Relaxed surfaces of CoZr2Sb2 (F-43m)

Miller indices refer to the conventional cell with roughly a = 12.0 Å. A slab's termination, or an adsorbate's site, needn't be the most stable one. Unless it was free, the lattice is the bulk crystal's, which may come from another functional.

A (100) slab (8 Co, 16 Sb and 16 Zr atoms), relaxed in r2SCAN with the first 18 atoms held:
40
Lattice="8.4648 0 0 0 8.4648 0 0 0 26.971" pbc="T T F"
Sb 0 0 12.019
Sb 4.232 0 12.006
Zr 2.172 2.061 12.006
Zr 6.293 2.061 12.006
Sb 0 4.232 12.006
Sb 4.232 4.232 11.993
Zr 2.172 6.404 12.006
Zr 6.293 6.404 12.006
Co 2.092 4.232 13.486
Co 6.372 4.232 13.486
Zr 4.232 0 14.92
Zr 0 0 14.999
Sb 2.107 2.107 14.999
Sb 6.358 2.107 14.999
Zr 4.232 4.232 14.999
Sb 2.107 6.358 14.999
Sb 6.358 6.358 14.999
Zr 0 4.232 15.077
Co 2.301 0 7.864
Sb 2.129 2.268 8.839
Sb 2.129 6.197 8.839
Sb 6.338 2.072 8.885
Sb 6.338 6.393 8.885
Zr 0.078 0 9.059
Zr 8.361 4.232 9.052
Zr 4.19 0 9.209
Zr 4.33 4.232 9.259
Co 0.01 2.152 10.526
Co 0.01 6.313 10.526
Co 4.221 2.104 16.53
Co 4.221 6.361 16.53
Zr 6.468 1.982 17.841
Zr 2.087 2.252 17.841
Zr 2.087 6.213 17.841
Zr 6.468 6.483 17.841
Sb 4.338 4.232 18.116
Sb 8.414 4.232 18.142
Sb 0.215 0 18.173
Sb 4.118 0 18.165
Co 6.378 0 19.2

A (110) slab (12 Co, 24 Sb and 24 Zr atoms), relaxed in r2SCAN with the first 20 atoms held:
60
Lattice="8.4648 0 0 0 11.971 0 0 0 25.6364" pbc="T T F"
Zr 2.172 2.993 11.732
Zr 6.293 2.993 11.732
Sb 2.107 0 11.778
Sb 6.358 0 11.778
Co 0 4.472 11.812
Sb 2.126 5.986 11.797
Sb 6.339 5.986 11.797
Zr 2.061 8.978 11.843
Zr 6.404 8.978 11.843
Co 4.232 10.458 11.764
Zr 4.232 0 13.904
Co 2.092 1.513 13.904
Co 6.372 1.513 13.904
Sb 0 2.993 13.904
Sb 4.232 3.006 13.904
Zr 4.232 5.986 13.904
Zr 0 6.064 13.904
Sb 0 8.978 13.904
Sb 4.232 8.965 13.904
Zr 0 11.893 13.904
Sb 2.138 0.005 7.385
Sb 6.327 0.005 7.385
Sb 2.069 5.979 7.366
Sb 6.395 5.979 7.366
Zr 2.202 8.969 7.638
Zr 6.263 8.969 7.638
Co 0 4.334 7.733
Co 4.232 10.376 7.743
Zr 2.006 2.948 7.758
Zr 6.459 2.948 7.758
Zr 4.232 5.873 9.513
Zr 0 11.899 9.537
Zr 4.232 0.044 9.639
Sb 4.232 2.974 9.618
Zr 0 5.947 9.633
Sb 0 8.962 9.644
Co 2.16 7.502 9.652
Co 6.305 7.502 9.652
Sb 0 2.904 9.792
Sb 4.232 8.938 9.77
Co 0 4.437 16.034
Sb 2.104 5.908 15.969
Sb 6.361 5.908 15.969
Co 4.232 10.48 16.039
Sb 2.123 11.956 15.982
Sb 6.342 11.956 15.982
Zr 2.179 2.922 16.15
Zr 6.286 2.922 16.15
Zr 2.046 8.959 16.069
Zr 6.419 8.959 16.069
Zr 0 11.833 17.761
Co 2.119 7.446 17.934
Co 6.346 7.446 17.934
Zr 4.232 11.942 17.95
Zr 4.232 5.948 17.952
Zr 0 5.952 18.112
Sb 0 2.867 18.207
Sb 4.232 2.976 18.302
Sb 4.232 8.986 18.324
Sb 0 8.979 18.427

A (210) slab (16 Co, 32 Sb and 32 Zr atoms), relaxed in r2SCAN with the first 30 atoms held:
80
Lattice="11.971 0 0 -5.9855 13.384 0 0 0 25.0957" pbc="T T F"
Co 10.458 3.323 10.889
Co -4.472 10.03 10.858
Sb 5.986 8.019 11.544
Zr 2.993 8.065 11.48
Zr 0.078 1.338 11.55
Sb 2.993 1.338 11.55
Zr 5.907 1.338 11.55
Sb 8.978 1.338 11.55
Zr -2.993 7.995 11.62
Sb 0 8.042 11.556
Co 1.513 6.03 12.242
Co 4.472 12.737 12.212
Zr 2.993 3.945 12.854
Sb 0 4.009 12.901
Sb 5.986 4.021 12.877
Zr 8.978 4.085 12.924
Sb -2.979 10.707 12.889
Zr 0 10.707 12.889
Sb 2.979 10.707 12.889
Zr 5.986 10.707 12.889
Co 7.499 2 13.535
Co 4.472 8.677 13.565
Sb 0 0.012 14.233
Zr 2.993 0.035 14.157
Sb -2.993 6.692 14.227
Zr -0.078 6.692 14.227
Sb 2.993 6.692 14.227
Zr 6.064 6.692 14.227
Sb 0 13.372 14.221
Zr 2.993 13.349 14.297
Sb 8.979 0.036 7.439
Sb 5.944 6.625 7.415
Sb -0.056 6.665 7.392
Sb -3.093 13.343 7.4
Zr 5.908 0.058 7.701
Zr 3.012 6.719 7.822
Zr 8.907 6.836 7.804
Zr 0.026 0.203 7.962
Co 1.602 4.777 8.334
Co -1.435 11.466 8.393
Sb 5.986 2.727 8.784
Sb 0.009 2.811 8.778
Sb 3.062 9.396 8.767
Sb -2.965 9.487 8.783
Zr 3.017 2.586 8.949
Zr 8.972 2.644 8.907
Zr 0.095 9.349 8.906
Zr 6.024 9.145 8.953
Co -1.515 7.433 9.549
Co 7.507 0.676 9.586
Zr 6.025 5.354 10.105
Zr 3.035 11.993 10.106
Zr 0.031 5.385 10.188
Sb 5.983 11.985 10.223
Zr -2.988 12.139 10.201
Sb 3.063 5.304 10.289
Sb 8.981 5.342 10.251
Sb 0.069 12.018 10.287
Co 4.437 4.699 14.886
Co -4.56 11.369 14.913
Zr 0.05 2.859 15.401
Zr -2.905 9.492 15.479
Sb 9.069 2.513 15.636
Zr 5.993 2.712 15.575
Sb 6.003 9.26 15.647
Zr 2.959 9.431 15.555
Sb 2.966 2.616 15.707
Sb 0.026 9.236 15.746
Co 4.417 0.567 16.08
Co 1.517 7.235 16.102
Zr 8.872 5.178 16.6
Zr 5.816 11.905 16.663
Zr -0.129 11.954 16.672
Zr 2.881 5.291 16.797
Sb -0.128 5.362 17.023
Sb 2.867 12.031 17.012
Sb 5.834 5.414 17.075
Sb -3.221 12.2 17.101
Co 7.562 3.542 17.391
Co -1.694 10.187 17.352

A (311) slab (12 Co, 24 Sb and 24 Zr atoms), relaxed in r2SCAN with the first 23 atoms held:
60
Lattice="8.4648 0 0 -4.2324 14.0373 0 0 0 25.4429" pbc="T T F"
Zr 0 10.209 10.653
Zr 4.232 10.175 10.724
Co 0 7.628 11.109
Sb 4.232 5.11 11.543
Sb 0 5.104 11.555
Sb -2.126 12.132 11.559
Sb 2.126 12.132 11.559
Zr 4.232 0.033 12.387
Zr 0 0 12.458
Zr 2.172 7.069 12.481
Zr 6.293 7.069 12.481
Co 2.092 4.474 12.894
Co 6.372 4.474 12.894
Co 0 11.499 12.934
Sb 2.107 1.906 13.356
Sb 6.358 1.906 13.356
Sb 0 8.927 13.372
Sb 4.232 8.933 13.36
Zr -2.172 10.797 14.239
Zr 2.172 10.797 14.239
Zr 0 3.795 14.333
Zr 4.232 3.828 14.263
Co 4.232 1.247 14.719
Co 4.232 13.9 7.675
Sb 4.232 11.435 7.932
Sb 0 11.508 7.931
Sb 2.142 4.559 7.982
Sb 6.323 4.559 7.982
Zr 0 6.381 8.849
Zr -2.107 13.385 8.932
Zr 2.107 13.385 8.932
Zr 4.232 6.235 9.017
Co -2.149 10.92 9.331
Co 2.149 10.92 9.331
Co 0 3.906 9.37
Sb 4.232 1.28 9.643
Sb -2.135 8.326 9.644
Sb 2.135 8.326 9.644
Sb 0 1.333 9.696
Zr 2.171 3.166 10.54
Zr 6.294 3.166 10.54
Sb 2.083 5.812 15.094
Sb 6.382 5.812 15.094
Sb 0 12.803 15.1
Sb 4.232 12.813 15.08
Zr 4.232 7.72 16.033
Zr 0 7.764 15.985
Zr 2.065 0.665 16.099
Zr 6.4 0.665 16.099
Co 4.232 5.175 16.503
Co -2.087 12.182 16.464
Co 2.087 12.182 16.464
Sb 4.232 2.521 17.078
Sb -2.103 9.462 17.115
Sb 2.103 9.462 17.115
Sb 0 2.54 17.153
Zr 2.122 4.489 17.533
Zr 6.343 4.489 17.533
Zr 4.232 11.355 17.544
Zr 0 11.426 17.595

A (100) slab (8 Co, 16 Sb and 16 Zr atoms), relaxed in r2SCAN with the first 20 atoms held:
40
Lattice="8.4648 0 0 0 8.4648 0 0 0 25.5362" pbc="T T F"
Sb 0 0 10.584
Sb 4.232 0 10.571
Zr 2.172 2.061 10.571
Zr 6.293 2.061 10.571
Sb 0 4.232 10.571
Sb 4.232 4.232 10.558
Zr 2.172 6.404 10.571
Zr 6.293 6.404 10.571
Co 2.092 4.232 12.051
Co 6.372 4.232 12.051
Zr 4.232 0 13.486
Zr 0 0 13.564
Sb 2.107 2.107 13.564
Sb 6.358 2.107 13.564
Zr 0 4.232 13.642
Zr 4.232 4.232 13.564
Sb 2.107 6.358 13.564
Sb 6.358 6.358 13.564
Co 4.232 2.092 15.077
Co 4.232 6.372 15.077
Sb 2.137 2.112 7.451
Sb 6.328 2.112 7.451
Sb 2.137 6.352 7.451
Sb 6.328 6.352 7.451
Zr 0 0 7.626
Zr 0 4.232 7.637
Zr 4.232 0 7.818
Zr 4.232 4.232 7.815
Co 0 2.148 9.094
Co 0 6.316 9.094
Zr 2.056 2.127 16.451
Zr 6.408 2.127 16.451
Zr 2.056 6.338 16.451
Zr 6.408 6.338 16.451
Sb 0 0 16.604
Sb 4.232 0 16.632
Sb 0 4.232 16.711
Sb 4.232 4.232 16.67
Co 2.116 0 17.802
Co 6.349 0 17.802

A (331) slab (16 Co, 32 Sb and 32 Zr atoms), relaxed in r2SCAN with the first 31 atoms held:
80
Lattice="8.4648 0 0 4.2324 18.4486 0 0 0 26.7229" pbc="T T F"
Sb 4.232 3.897 11.613
Sb 8.465 3.884 11.616
Sb 6.358 13.11 11.626
Sb 10.572 13.11 11.626
Co 2.092 2.444 11.956
Co 6.372 2.444 11.956
Co 4.232 11.641 11.987
Zr 6.404 10.183 12.249
Zr 10.526 10.183 12.249
Zr 8.465 0.895 12.321
Zr 4.232 0.971 12.303
Sb 2.126 7.28 12.981
Sb 6.339 7.28 12.981
Sb 4.232 16.507 12.99
Sb 8.465 16.494 12.993
Co 8.465 5.804 13.314
Zr 2.172 4.382 13.73
Zr 6.293 4.382 13.73
Zr 8.465 13.594 13.676
Zr 4.232 13.67 13.658
Sb 2.107 1.459 14.372
Sb 6.358 1.459 14.372
Sb 4.232 10.681 14.363
Sb 8.465 10.694 14.36
Co 2.14 9.241 14.702
Co 6.325 9.241 14.702
Co 8.465 18.438 14.733
Zr 8.465 7.768 15.049
Zr 6.293 16.979 14.995
Zr 10.636 16.979 14.995
Zr 4.232 7.691 15.067
Sb 8.465 2.731 7.545
Sb 4.232 15.551 8.627
Zr 8.465 0.076 8.654
Sb 2.116 6.276 8.898
Sb 6.349 6.276 8.898
Sb 8.465 15.471 8.903
Co 8.465 4.774 9.303
Co 6.331 14.139 9.37
Co 10.599 14.139 9.37
Zr 2.06 3.421 9.507
Zr 6.404 3.421 9.507
Zr 4.232 12.636 9.567
Zr 8.465 12.629 9.691
Sb 8.465 9.786 10.119
Sb 2.241 0.509 10.208
Sb 6.224 0.509 10.208
Sb 4.232 9.725 10.191
Co 8.465 17.397 10.625
Zr 4.232 6.789 10.764
Zr 8.465 6.936 10.829
Zr 6.266 16.038 10.917
Zr 10.663 16.038 10.917
Sb 8.465 4.765 15.623
Sb 6.351 14.041 15.735
Sb 10.579 14.041 15.735
Sb 4.232 4.862 15.808
Co 4.232 12.585 16.106
Zr 4.232 2.004 16.436
Zr 6.37 11.161 16.485
Zr 10.56 11.161 16.485
Zr 8.465 1.926 16.584
Sb 8.465 17.396 17.002
Sb 4.232 17.459 17.118
Sb 2.239 8.179 17.152
Sb 6.226 8.179 17.152
Co 8.465 6.719 17.446
Co 6.372 16 17.44
Co 10.557 16 17.44
Zr 1.934 5.121 17.616
Zr 6.531 5.121 17.616
Zr 8.465 14.502 17.735
Zr 4.232 14.533 17.78
Co 4.232 0.813 18.649
Sb 8.465 11.711 18.608
Sb 2.147 2.45 18.677
Sb 6.317 2.45 18.677
Zr 8.465 8.852 18.674
Zr 6.424 17.985 18.978
Zr 10.505 17.985 18.978

A (511) slab (20 Co, 40 Sb and 40 Zr atoms), relaxed in r2SCAN with the first 41 atoms held:
100
Lattice="8.4648 0 0 -4.2324 21.9922 0 0 0 27.9815" pbc="T T F"
Zr 4.232 5.702 11.544
Sb 2.126 7.729 12.118
Sb 6.339 7.729 12.118
Sb 0 18.738 12.108
Sb 4.232 18.734 12.12
Co 0 3.276 12.431
Zr 0 9.774 12.696
Zr -2.061 20.824 12.711
Zr 2.061 20.824 12.711
Zr 4.232 9.753 12.772
Sb 0 0.811 13.285
Sb 4.232 0.815 13.272
Sb -2.126 11.82 13.275
Sb 2.126 11.82 13.275
Co -2.14 18.331 13.544
Co 2.14 18.331 13.544
Co 0 7.303 13.57
Zr 2.172 2.797 13.833
Zr 6.293 2.797 13.833
Zr 4.232 13.847 13.848
Zr 0 13.868 13.773
Sb 0 4.887 14.424
Sb 4.232 4.891 14.411
Sb -2.126 15.874 14.422
Sb 2.126 15.874 14.422
Co 0 11.422 14.735
Zr 2.172 6.977 15.015
Zr 6.293 6.977 15.015
Zr 0 17.92 15
Zr 4.232 17.898 15.076
Sb 0 8.956 15.589
Sb 4.232 8.96 15.576
Sb -2.126 19.965 15.579
Sb 2.126 19.965 15.579
Co 2.092 4.484 15.848
Co 6.372 4.484 15.848
Co 0 15.448 15.874
Zr 4.232 0.021 16.077
Zr 2.172 10.943 16.137
Zr 6.293 10.943 16.137
Zr 0 0 16.152
Sb 0 2.518 7.451
Sb 4.232 2.54 7.515
Zr 2.07 4.5 8.255
Zr 6.394 4.5 8.255
Sb 4.232 6.516 8.623
Sb 0 6.605 8.574
Sb -2.087 17.596 8.702
Sb 2.087 17.596 8.702
Co 2.14 2.157 8.981
Co 6.324 2.157 8.981
Zr 4.232 19.543 9.237
Zr 2.151 8.454 9.373
Zr 6.314 8.454 9.373
Zr 0 19.428 9.433
Sb 0 10.622 9.667
Sb 4.232 10.616 9.705
Sb -2.103 21.596 9.686
Sb 2.103 21.596 9.686
Co 4.232 17.185 10.167
Zr 0 1.626 10.337
Zr 4.232 1.563 10.418
Zr -2.139 12.631 10.543
Zr 2.139 12.631 10.543
Sb 0 14.615 10.821
Sb 4.232 14.658 10.85
Sb 2.132 3.665 11.027
Sb 6.333 3.665 11.027
Co 2.109 10.18 11.216
Co 6.356 10.18 11.216
Co 4.232 21.125 11.257
Zr 0 5.73 11.451
Zr -2.082 16.618 11.457
Zr 2.082 16.618 11.457
Sb 4.232 13.049 16.675
Sb 0 13.051 16.665
Sb 2.047 1.996 16.887
Sb 6.418 1.996 16.887
Co 0 19.565 17.055
Zr 0 4.061 17.279
Zr 4.232 4.082 17.274
Zr -2.179 15.095 17.315
Zr 2.179 15.095 17.315
Co 4.232 1.463 17.917
Sb 2.025 6.074 18.028
Sb 6.44 6.074 18.028
Sb 0 17.05 18.02
Co -2.06 12.651 18.108
Co 2.06 12.651 18.108
Sb 4.232 17.126 18.072
Zr 0 8.227 18.225
Zr -2.084 19.088 18.219
Zr 2.084 19.088 18.219
Zr 4.232 8.195 18.287
Co 4.232 5.995 19.115
Sb 1.997 10.146 19.167
Sb 6.468 10.146 19.167
Zr 4.232 12.122 19.418
Zr 0 12.268 19.442
Co 4.232 9.881 20.162

A (511) slab (20 Co, 40 Sb and 40 Zr atoms), relaxed in r2SCAN with the first 43 atoms held:
100
Lattice="8.4648 0 0 -4.2324 21.9922 0 0 0 28.0248" pbc="T T F"
Sb 0 8.956 11.823
Sb 4.232 8.96 11.81
Sb -2.126 19.965 11.812
Sb 2.126 19.965 11.812
Co 2.092 4.484 12.082
Co 6.372 4.484 12.082
Co 0 15.448 12.108
Zr 4.232 0.021 12.31
Zr 0 0 12.386
Zr 2.172 10.943 12.371
Zr 6.293 10.943 12.371
Sb 4.232 13.036 12.949
Sb 2.107 2.027 12.959
Sb 6.358 2.027 12.959
Sb 0 13.032 12.962
Co 0 19.567 13.273
Zr 4.232 4.073 13.538
Zr 0 4.051 13.613
Zr -2.172 15.122 13.553
Zr 2.172 15.122 13.553
Sb 2.107 6.118 14.116
Sb 6.358 6.118 14.116
Sb 0 17.101 14.127
Sb 4.232 17.105 14.114
Co 4.232 1.602 14.411
Co -2.092 12.63 14.386
Co 2.092 12.63 14.386
Zr 4.232 8.167 14.614
Zr 0 8.145 14.69
Zr -2.172 19.088 14.675
Zr 2.172 19.088 14.675
Sb 2.107 10.173 15.263
Sb 6.358 10.173 15.263
Sb 0 21.178 15.266
Sb 4.232 21.181 15.253
Co 4.232 5.72 15.576
Zr 4.232 12.218 15.842
Zr 2.061 1.275 15.857
Zr 6.404 1.275 15.857
Zr 0 12.197 15.917
Sb 0 3.258 16.418
Sb -2.107 14.263 16.42
Sb 2.107 14.263 16.42
Co 4.232 20.993 7.656
Sb 4.232 18.636 8.337
Sb 0 18.685 8.285
Co 0 3.117 8.892
Zr -2.058 20.71 8.997
Zr 2.058 20.71 8.997
Sb 0 0.722 9.418
Sb 4.232 0.838 9.382
Sb -2.141 11.85 9.576
Sb 2.141 11.85 9.576
Co -2.151 18.366 9.81
Co 2.151 18.366 9.81
Co 0 7.274 10.047
Zr 0 13.801 10.087
Zr 2.095 2.727 10.168
Zr 6.369 2.727 10.168
Zr 4.232 13.689 10.27
Sb 4.232 4.891 10.538
Sb -2.13 15.857 10.539
Sb 2.13 15.857 10.539
Sb 0 4.898 10.557
Co 0 11.454 11.04
Zr 0 17.894 11.192
Zr 2.126 6.941 11.35
Zr 6.338 6.941 11.35
Zr 4.232 17.85 11.276
Sb 4.232 3.276 16.348
Co 4.232 9.767 16.736
Co -2.088 20.769 16.676
Co 2.088 20.769 16.676
Zr 0 16.379 16.898
Zr 4.232 16.339 16.987
Zr 2.072 5.206 17.063
Zr 6.393 5.206 17.063
Sb 0 7.344 17.48
Sb 4.232 7.362 17.502
Sb -2.109 18.296 17.731
Sb 2.109 18.296 17.731
Co 4.232 13.903 17.883
Zr 0 20.402 18.097
Zr 4.232 20.395 18.102
Zr 2.045 9.381 18.161
Zr 6.42 9.381 18.161
Sb 2.113 0.377 18.837
Sb 6.352 0.377 18.837
Sb 4.232 11.345 18.853
Sb 0 11.412 18.917
Zr 4.232 2.473 18.995
Co 2.147 6.949 18.95
Co 6.317 6.949 18.95
Zr -2.154 13.356 19.042
Zr 2.154 13.356 19.042
Zr 0 2.475 19.061
Sb 2.138 4.284 20.015
Sb 6.327 4.284 20.015
Zr 0 6.208 20.109
Zr 4.232 6.308 20.157

A (111) slab (8 Co, 16 Sb and 16 Zr atoms), relaxed in r2SCAN with the first 16 atoms held:
40
Lattice="8.4648 0 0 -4.2324 7.3307 0 0 0 28.7777" pbc="T T F"
Sb 0 0 12.684
Sb -2.107 3.671 12.691
Sb 2.107 3.671 12.691
Sb 0 7.32 12.691
Co 4.232 2.444 13.577
Zr 2.061 1.19 14.366
Zr 6.404 1.19 14.366
Zr 0 4.887 14.411
Zr 4.232 4.951 14.366
Sb 4.232 2.444 16.139
Sb 0 2.454 16.132
Sb -2.107 6.104 16.132
Sb 2.107 6.104 16.132
Co 2.14 1.236 16.994
Co 6.325 1.236 16.994
Co 4.232 4.86 16.994
Zr 0 0 8.295
Sb 2.244 1.296 9.111
Sb 6.221 1.296 9.111
Sb 4.232 4.739 9.111
Sb 0 4.887 9.256
Co -2.077 3.688 10.131
Co 2.077 3.688 10.131
Co 0 7.285 10.131
Zr 0 2.378 10.929
Zr -2.173 6.142 10.929
Zr 2.173 6.142 10.929
Zr 4.232 2.444 10.958
Zr 0 0 17.881
Zr -1.969 3.75 17.915
Zr 1.969 3.75 17.915
Zr 0 7.161 17.915
Sb 2.262 1.306 19.589
Sb 6.203 1.306 19.589
Sb 4.232 4.719 19.589
Sb 0 4.887 19.775
Co 0 0 20.481
Zr 0 2.299 21.017
Zr -2.241 6.181 21.017
Zr 2.241 6.181 21.017

A (211) slab (20 Co, 40 Sb and 40 Zr atoms), relaxed in r2SCAN with the first 40 atoms held:
100
Lattice="8.4648 0 0 0 20.7344 0 0 0 28.4983" pbc="T T F"
Zr 2.172 17.233 12.35
Zr 6.293 17.233 12.35
Sb 2.126 1.72 12.376
Sb 6.339 1.72 12.376
Co 2.14 4.329 12.368
Co 6.325 4.329 12.368
Zr 2.061 6.957 12.414
Zr 6.404 6.957 12.414
Sb 2.107 12.103 12.387
Sb 6.358 12.103 12.387
Zr 4.232 13.868 13.539
Co 0 0.835 13.604
Zr 0 3.456 13.604
Sb 0 8.639 13.604
Sb 4.232 8.632 13.614
Co 4.232 11.241 13.631
Zr 0 13.823 13.604
Sb 0 19.007 13.604
Sb 4.232 19.014 13.593
Zr 4.232 3.41 13.668
Sb 2.126 5.191 14.831
Sb 6.339 5.191 14.831
Zr 2.061 10.322 14.793
Zr 6.404 10.322 14.793
Sb 2.107 15.543 14.82
Sb 6.358 15.543 14.82
Co 2.092 18.152 14.812
Co 6.372 18.152 14.812
Zr 2.172 0.045 14.857
Zr 6.293 0.045 14.857
Sb 4.232 1.728 16.047
Zr 4.232 6.911 16.047
Zr 0 6.957 15.983
Sb 0 12.103 16.036
Sb 4.232 12.095 16.047
Co 4.232 14.658 16.047
Zr 4.232 17.279 16.047
Sb 0 1.72 16.058
Co 0 4.329 16.075
Zr 0 17.233 16.111
Sb 2.08 5.266 7.609
Sb 6.385 5.266 7.609
Sb 0 1.701 8.665
Co 4.232 4.386 8.739
Zr 4.232 6.929 8.713
Sb 0 12.151 8.738
Sb 4.232 12.154 8.671
Sb 4.232 1.802 8.869
Zr 0 6.748 8.911
Zr 1.99 3.368 9.825
Zr 6.475 3.368 9.825
Sb 2.106 8.684 9.841
Sb 6.359 8.684 9.841
Co 2.1 11.321 9.994
Co 6.365 11.321 9.994
Zr 2.133 13.791 10.036
Zr 6.331 13.791 10.036
Sb 2.114 19.026 10.062
Sb 6.351 19.026 10.062
Zr 0 0.076 10.998
Sb 4.232 5.139 11.134
Zr 4.232 10.373 11.11
Sb 0 15.548 11.144
Sb 4.232 15.562 11.073
Zr 4.232 20.685 11.114
Sb 0 5.146 11.204
Co 4.232 7.711 11.164
Zr 0 10.286 11.159
Co 0 18.122 11.257
Sb 2.082 19.082 17.226
Sb 6.383 19.082 17.226
Zr 2.163 3.391 17.281
Zr 6.302 3.391 17.281
Sb 2.106 8.66 17.251
Sb 6.359 8.66 17.251
Co 2.138 11.264 17.292
Co 6.327 11.264 17.292
Zr 2.056 13.834 17.296
Zr 6.408 13.834 17.296
Zr 0 0.131 18.415
Sb 0 5.22 18.425
Sb 4.232 5.21 18.426
Zr 4.232 10.332 18.387
Zr 4.232 0.099 18.483
Co 0 7.782 18.53
Zr 0 10.394 18.481
Co 4.232 18.211 18.495
Sb 4.232 15.474 18.592
Sb 0 15.509 18.675
Zr 2.151 17.333 19.399
Zr 6.314 17.333 19.399
Zr 2.13 6.903 19.581
Zr 6.334 6.903 19.581
Co 2.057 4.377 19.69
Co 6.408 4.377 19.69
Sb 1.999 1.627 19.896
Sb 6.466 1.627 19.896
Co 4.232 0.983 20.728
Zr 4.232 3.429 20.701
Zr 0 3.549 20.789
